Relaxed structures: Pm-3m YAg(100) on I41md NbP(001)

4 cells of YAg(100) on 5 of NbP(001), with [001] along [2-10]; the film is strained by +3.3% and +3.3% in the plane and −3.6% along its normal. The learned potential PET-MAD placed the film on the substrate, for up to three pairs of terminations. DFT then relaxed up to 6 Å on each side of the interface, with the rest of the substrate held and the rest of the film rigid, and the same atoms of each slab alone.

The interface (16 Ag, 25 Nb, 25 P and 16 Y atoms), relaxed in r2SCAN+rVV10:
82
Lattice="3.3343 6.6686 0 -6.6686 3.3343 0 0 0 40.32" pbc="T T F"
P -1.667 1.659 6.803
P -5.001 4.993 6.803
P -1.666 4.993 6.803
P 1.668 4.993 6.803
P -1.666 8.327 6.803
Nb -3.331 3.326 7.686
Nb 0.003 3.326 7.686
Nb -3.331 6.66 7.686
Nb 0.003 6.66 7.686
Nb -3.331 9.994 7.686
P 0.002 1.66 9.623
P -3.333 4.994 9.623
P 0.002 4.994 9.623
P -3.333 8.328 9.623
P 0.002 8.328 9.623
Nb -5 3.328 10.588
Nb -1.666 3.328 10.588
Nb -5 6.662 10.588
Nb -1.666 6.662 10.588
Nb 1.668 6.662 10.588
P 0 0 12.479
P -3.334 3.334 12.479
P 0 3.334 12.479
P -3.334 6.669 12.479
P 0 6.669 12.479
Nb -1.667 1.667 13.422
Nb -5.002 5.002 13.422
Nb -1.667 5.002 13.422
Nb 1.667 5.002 13.422
Nb -1.667 8.336 13.422
P -5.005 3.331 15.318
P -1.67 3.333 15.319
P 1.664 3.336 15.319
P -1.662 6.672 15.323
P 1.656 6.664 15.323
Nb -0.016 1.661 16.255
Nb -3.327 5.005 16.253
Nb -0.003 4.998 16.284
Nb -3.339 8.335 16.288
Nb -0.003 8.336 16.284
P -1.683 1.633 18.226
P -5.007 5 18.16
P -1.661 5.025 18.22
P 1.65 5.034 18.237
P -1.661 8.301 18.234
Nb -6.653 3.33 18.999
Nb -3.323 3.343 18.977
Nb -0.025 3.316 18.981
Nb -3.357 6.669 18.991
Nb -0.008 6.664 19.128
Y -2.125 5.1 21.239
Y -1.552 8.614 21.232
Y -1.249 1.554 21.281
Y 1.515 4.652 21.258
Ag -5.087 5.118 23.038
Ag 0.049 6.693 23.088
Ag -3.352 8.655 23.535
Ag -1.497 3.503 23.569
Y -4.078 2.7 24.849
Y -2.459 6.069 24.85
Y -0.807 1.016 24.949
Y 0.9 4.329 24.933
Ag -1.611 3.519 26.636
Ag -4.945 5.186 26.636
Ag 0.056 6.853 26.636
Ag -3.278 8.521 26.636
Y -0.778 1.018 28.376
Y -4.112 2.686 28.376
Y 0.89 4.353 28.376
Y -2.445 6.02 28.376
Ag -1.606 3.525 30.104
Ag -4.941 5.192 30.104
Ag 0.061 6.859 30.104
Ag -3.273 8.526 30.104
Y -0.777 1.016 31.865
Y -4.112 2.683 31.865
Y 0.89 4.35 31.865
Y -2.445 6.018 31.865
Ag -1.61 3.52 33.461
Ag -4.944 5.187 33.461
Ag 0.057 6.854 33.461
Ag -3.277 8.521 33.461

The strained slab of Pm-3m YAg(100) alone (16 Ag and 16 Y atoms), relaxed in r2SCAN+rVV10:
32
Lattice="3.3343 6.6686 0 -6.6686 3.3343 0 0 0 25.6" pbc="T T F"
Y -0.817 0.993 6.839
Y -4.151 2.66 6.839
Y 0.851 4.327 6.839
Y -2.484 5.994 6.839
Ag -1.651 3.494 8.397
Ag -4.985 5.161 8.397
Ag 0.016 6.828 8.397
Ag -3.318 8.495 8.397
Y -0.818 0.991 10.23
Y -4.153 2.658 10.23
Y 0.849 4.325 10.23
Y -2.486 5.993 10.23
Ag -1.653 3.492 11.941
Ag -4.987 5.16 11.941
Ag 0.015 6.827 11.941
Ag -3.32 8.494 11.941
Y -0.819 0.992 13.681
Y -4.153 2.659 13.681
Y 0.848 4.326 13.681
Y -2.486 5.993 13.681
Ag -1.648 3.498 15.409
Ag -4.982 5.165 15.409
Ag 0.019 6.832 15.409
Ag -3.315 8.5 15.409
Y -0.819 0.989 17.17
Y -4.153 2.656 17.17
Y 0.848 4.323 17.17
Y -2.486 5.991 17.17
Ag -1.651 3.493 18.766
Ag -4.986 5.16 18.766
Ag 0.016 6.827 18.766
Ag -3.319 8.495 18.766

The interface (16 Ag, 25 Nb, 25 P and 16 Y atoms), relaxed in r2SCAN+rVV10:
82
Lattice="3.3343 6.6686 0 -6.6686 3.3343 0 0 0 40.32" pbc="T T F"
P -1.667 1.659 7.151
P -5.001 4.993 7.151
P -1.666 4.993 7.151
P 1.668 4.993 7.151
P -1.666 8.327 7.151
Nb -3.331 3.326 8.033
Nb 0.003 3.326 8.033
Nb -3.331 6.66 8.033
Nb 0.003 6.66 8.033
Nb -3.331 9.994 8.033
P 0.002 1.66 9.97
P -3.333 4.994 9.97
P 0.002 4.994 9.97
P -3.333 8.328 9.97
P 0.002 8.328 9.97
Nb -5 3.328 10.936
Nb -1.666 3.328 10.936
Nb -5 6.662 10.936
Nb -1.666 6.662 10.936
Nb 1.668 6.662 10.936
P 0 0 12.826
P -3.334 3.334 12.826
P 0 3.334 12.826
P -3.334 6.669 12.826
P 0 6.669 12.826
Nb -1.667 1.667 13.769
Nb -5.002 5.002 13.769
Nb -1.667 5.002 13.769
Nb 1.667 5.002 13.769
Nb -1.667 8.336 13.769
P -4.995 3.337 15.671
P -1.669 3.335 15.671
P 1.658 3.332 15.671
P -1.678 6.67 15.661
P 1.675 6.668 15.661
Nb 0.012 1.654 16.639
Nb -3.35 5.016 16.638
Nb -0.009 5.008 16.604
Nb -3.336 8.336 16.605
Nb 0.006 8.33 16.604
P -1.664 1.608 18.523
P 1.618 5.006 18.51
P -1.676 5.065 18.523
P -1.623 8.337 18.51
P -5.004 5.003 18.633
Nb -0.087 3.315 19.412
Nb -3.25 3.36 19.415
Nb -0.004 6.67 19.424
Nb -3.373 6.773 19.424
Nb -3.302 9.904 19.425
Ag -1.403 0.977 21.432
Ag 0.943 4.731 21.442
Ag -1.952 5.718 21.446
Ag -0.971 8.612 21.43
Y -5.012 5.008 22.146
Y -3.346 8.347 22.821
Y -1.679 3.344 22.855
Y -0.004 6.683 23.328
Ag -0.582 0.945 24.491
Ag -4.292 2.756 24.516
Ag 0.929 3.934 24.51
Ag -2.768 5.751 24.498
Y -1.683 3.348 26.339
Y -5.017 5.015 26.339
Y -0.015 6.682 26.339
Y -3.35 8.349 26.339
Ag -0.849 0.847 28.079
Ag -4.183 2.514 28.079
Ag 0.818 4.181 28.079
Ag -2.516 5.848 28.079
Y -1.681 3.347 29.81
Y -5.015 5.014 29.81
Y -0.013 6.681 29.81
Y -3.348 8.348 29.81
Ag -0.846 0.85 31.627
Ag -4.18 2.517 31.627
Ag 0.821 4.184 31.627
Ag -2.513 5.851 31.627
Y -1.677 3.349 33.187
Y -5.011 5.017 33.187
Y -0.01 6.684 33.187
Y -3.344 8.351 33.187

The strained slab of Pm-3m YAg(100) alone (16 Ag and 16 Y atoms), relaxed in r2SCAN+rVV10:
32
Lattice="3.3343 6.6686 0 -6.6686 3.3343 0 0 0 25.6" pbc="T T F"
Ag -1.044 0.797 6.899
Ag -4.137 2.344 6.899
Ag 0.745 4.38 6.897
Ag -2.344 5.925 6.897
Y -5.029 5.029 8.33
Y -1.695 3.361 8.442
Y -3.363 8.361 8.444
Y -0.028 6.695 8.59
Ag -0.784 0.886 10.181
Ag -4.222 2.605 10.181
Ag 0.83 4.116 10.182
Ag -2.607 5.834 10.182
Y -1.696 3.359 11.915
Y -5.031 5.026 11.915
Y -0.029 6.694 11.915
Y -3.364 8.361 11.915
Ag -0.863 0.859 13.655
Ag -4.197 2.526 13.655
Ag 0.804 4.193 13.655
Ag -2.53 5.86 13.655
Y -1.694 3.359 15.385
Y -5.029 5.026 15.385
Y -0.027 6.693 15.385
Y -3.361 8.36 15.385
Ag -0.86 0.861 17.202
Ag -4.194 2.529 17.202
Ag 0.807 4.196 17.202
Ag -2.527 5.863 17.202
Y -1.691 3.361 18.762
Y -5.025 5.028 18.762
Y -0.024 6.695 18.762
Y -3.358 8.363 18.762
